Relaxed structures from a DFT study of O on N's site at the I2 stacking fault on (0001) in InN (P63mc)

They can include metastable forms and reference structures, such as a clean host or a free molecule. Learned potentials proposed many of the starting structures, and made any amorphous part.

A guest at one site (In96N95O, charge +1), relaxed in r2SCAN:
192
Lattice="10.6427 -6.1446 0 0 12.2892 0 -1.7738 -1.0241 22.9259" pbc="T T T"
In 3.606 -0.032 -0.002
In 1.775 3.141 -0.002
In 10.586 6.113 -0.002
N 5.319 -3.069 2.144
N 8.868 -3.07 2.148
N 0.011 0.007 2.136
N 3.539 0.007 2.136
N 7.093 0.003 2.144
N 1.775 3.063 2.136
N 5.324 3.075 2.148
N 8.874 3.076 2.144
N 0.001 6.142 2.144
N 3.549 6.142 2.144
N 7.1 6.148 2.144
N 1.775 9.216 2.148
In 7.093 -2.045 2.849
In 8.87 1.026 2.846
In 7.1 4.1 2.849
In 1.775 7.166 2.849
In 5.322 7.17 2.846
In 8.867 -5.115 2.852
In 3.546 -2.051 2.851
In 1.775 1.025 2.862
In 5.325 1.03 2.851
In -0.004 4.098 2.851
In 3.554 4.098 2.851
In 0.004 10.238 2.851
N 8.872 -5.121 5.011
N 3.548 -2.045 5.011
N 7.096 -2.047 5.011
N 1.774 1.025 5.015
N 5.32 1.024 5.011
N 8.87 1.025 5.009
N 0.003 4.095 5.011
N 3.546 4.095 5.011
N 7.096 4.097 5.011
N 1.775 7.169 5.011
N 5.322 7.169 5.009
N 0.001 10.244 5.011
In 5.322 -3.072 5.711
In 8.869 -3.071 5.712
In 0 0 5.719
In 3.549 0 5.718
In 7.096 0.001 5.711
In 1.775 3.074 5.718
In 5.323 3.073 5.712
In 8.87 3.073 5.712
In 0.001 6.145 5.711
In 3.549 6.146 5.711
In 7.096 6.145 5.712
In 1.775 9.217 5.712
N 5.321 -3.072 7.875
N 8.869 -3.072 7.876
N 0.001 0 7.88
N 3.548 0.001 7.88
N 7.095 0.001 7.875
N 1.774 3.072 7.88
N 5.322 3.073 7.875
N 8.87 3.073 7.875
N 0 6.144 7.875
N 3.548 6.144 7.875
N 7.096 6.146 7.876
N 1.774 9.217 7.876
In 8.869 -5.12 8.578
In 3.547 -2.049 8.578
In 7.095 -2.048 8.575
In 1.774 1.024 8.581
In 5.322 1.025 8.577
In 8.869 1.024 8.575
In -0.001 4.096 8.578
In 3.549 4.097 8.577
In 7.096 4.097 8.575
In 1.774 7.168 8.575
In 5.322 7.169 8.575
In 0 10.24 8.578
N 3.546 -2.048 10.75
N 7.094 -2.048 10.748
N 5.321 1.025 10.749
N 8.869 1.024 10.748
N -0.001 4.095 10.75
N 3.548 4.096 10.749
N 7.096 4.097 10.748
N 1.773 7.168 10.748
N 5.321 7.169 10.748
N 8.868 -5.12 10.751
N 1.773 1.024 10.753
N 0 10.241 10.751
In 5.32 -1.024 11.45
In 8.868 -1.025 11.45
In 7.096 2.049 11.449
In 1.773 5.12 11.45
In 5.322 5.121 11.45
In 3.546 8.192 11.45
In 7.094 -4.096 11.451
In 1.772 -1.024 11.454
In -0.001 2.048 11.454
In 3.547 2.048 11.452
In 8.869 5.121 11.453
In -0.001 8.192 11.451
N 7.094 -4.096 13.627
N 1.771 -1.023 13.631
N 5.319 -1.023 13.625
N 8.867 -1.025 13.625
N -0.001 2.047 13.631
N 3.546 2.048 13.628
N 7.095 2.049 13.625
N 1.773 5.119 13.625
N 5.321 5.121 13.625
N 8.869 5.121 13.63
N -0.001 8.193 13.627
N 3.545 8.193 13.625
In 5.319 -3.072 14.318
In 8.868 -3.072 14.322
In -0.001 0 14.328
In 3.547 0 14.322
In 7.094 0 14.318
In 1.773 3.072 14.322
In 5.321 3.073 14.318
In 8.868 3.072 14.321
In -0.001 6.144 14.318
In 3.547 6.144 14.318
In 7.094 6.145 14.321
In 1.773 9.217 14.321
N 5.32 -3.072 16.489
N 8.869 -3.072 16.496
N -0.001 0 16.509
N 3.546 0 16.496
N 7.094 0.001 16.49
N 1.772 3.073 16.496
N 5.321 3.073 16.49
N 8.868 3.073 16.496
N -0.001 6.145 16.489
N 3.547 6.145 16.49
N 7.095 6.144 16.496
N 1.774 9.218 16.496
In 7.092 -4.095 17.175
In 1.778 -1.027 17.178
In 5.323 -1.025 17.176
In 8.868 -1.021 17.176
In 7.093 2.047 17.176
In -0.001 2.055 17.178
In 3.549 2.05 17.175
In 1.773 5.124 17.176
In 5.319 5.12 17.176
In 8.863 5.118 17.178
In -0.001 8.191 17.175
In 3.549 8.192 17.176
N 7.092 -4.093 19.348
N 5.321 -1.023 19.349
N 8.869 -1.023 19.349
N 7.096 2.05 19.349
N 3.551 2.051 19.348
N 1.774 5.121 19.349
N 5.322 5.122 19.349
N 0 8.19 19.348
N 3.548 8.194 19.349
N 1.774 -1.023 19.371
N 0 2.049 19.371
N 8.869 5.122 19.371
In 5.318 -3.069 20.038
In 8.858 -3.066 20.033
In 0 0.001 19.965
In 3.558 0.008 20.033
In 7.095 0.001 20.035
In 1.785 3.078 20.033
In 5.325 3.075 20.038
In 8.87 3.062 20.033
In 0 6.142 20.038
In 3.548 6.146 20.035
In 7.086 6.153 20.033
In 1.773 9.206 20.033
N 5.317 -3.068 22.208
N 8.867 -3.085 22.205
O 0.001 0.001 22.207
N 3.538 0.011 22.205
N 7.096 0.002 22.206
N 1.777 3.059 22.205
N 5.328 3.077 22.208
N 8.883 3.079 22.205
N 0.001 6.139 22.208
N 3.548 6.146 22.206
N 7.107 6.155 22.205
N 1.761 9.223 22.205
In 7.085 -4.088 22.914
In 5.325 -1.021 22.906
In 8.867 -1.021 22.906
In 7.097 2.046 22.906
In 3.56 2.056 22.914
In 1.778 5.123 22.906
In 5.32 5.124 22.906
In 0.001 8.181 22.914
In 3.548 8.191 22.906
